Relaxed point defects in ZrTi2N (Cmmm)

Each is one defect in a periodic cell, named by the atoms that it adds and removes. Nearby atoms may have rearranged, and its site needn't be the most stable one. Unless it was free, the lattice is the bulk crystal's, which may come from another functional.

One Ti vacancy (N12Ti23Zr12), relaxed in r2SCAN:
47
Lattice="-9.3291 0 0 4.6646 -8.4892 0 -4.6646 0 9.1739" pbc="T T T"
N 0 -4.261 0.005
Zr -4.665 -0.037 0.013
Ti -2.369 -7.137 1.529
Ti 2.369 -7.137 1.529
Ti 0 -5.644 1.529
Ti -4.665 -2.985 1.529
Ti 0 -2.912 1.529
Ti -7.012 -1.37 1.529
Ti -2.317 -1.37 1.529
Zr -4.665 -0.037 3.045
Zr -4.665 -8.472 3.091
Zr -6.981 -4.274 3.065
Zr -2.348 -4.274 3.065
N 0 -4.261 3.053
N -4.665 -4.138 3.14
N -7 0 3.06
N -2.329 0 3.06
Ti -4.665 -5.604 4.544
Ti -7.012 -7.121 4.589
Ti -2.317 -7.121 4.589
Ti 0 -5.605 4.596
Ti -9.329 -2.882 4.568
Ti -4.665 -2.831 4.64
Ti -7.01 -1.363 4.591
Ti -2.319 -1.363 4.591
N -6.997 -8.487 6.116
Zr -4.665 -8.485 6.108
N -2.332 -8.487 6.116
Zr 0 -8.485 6.123
N -9.329 -4.243 6.121
Zr -6.997 -4.247 6.116
N -4.665 -4.243 6.111
Zr -2.332 -4.247 6.116
Ti -6.982 -7.121 7.643
Ti -2.347 -7.121 7.643
Ti -4.665 -5.605 7.636
Ti -9.329 -2.831 7.591
Ti -11.675 -1.363 7.64
Ti -6.984 -1.363 7.64
Ti -9.329 -5.604 7.687
Ti -4.665 -2.882 7.664
Zr 0 -8.472 9.141
N -9.329 -4.138 9.092
Zr -7.013 -4.274 9.167
Zr -2.317 -4.274 9.167
N -11.664 0 9.171
N -6.994 0 9.171
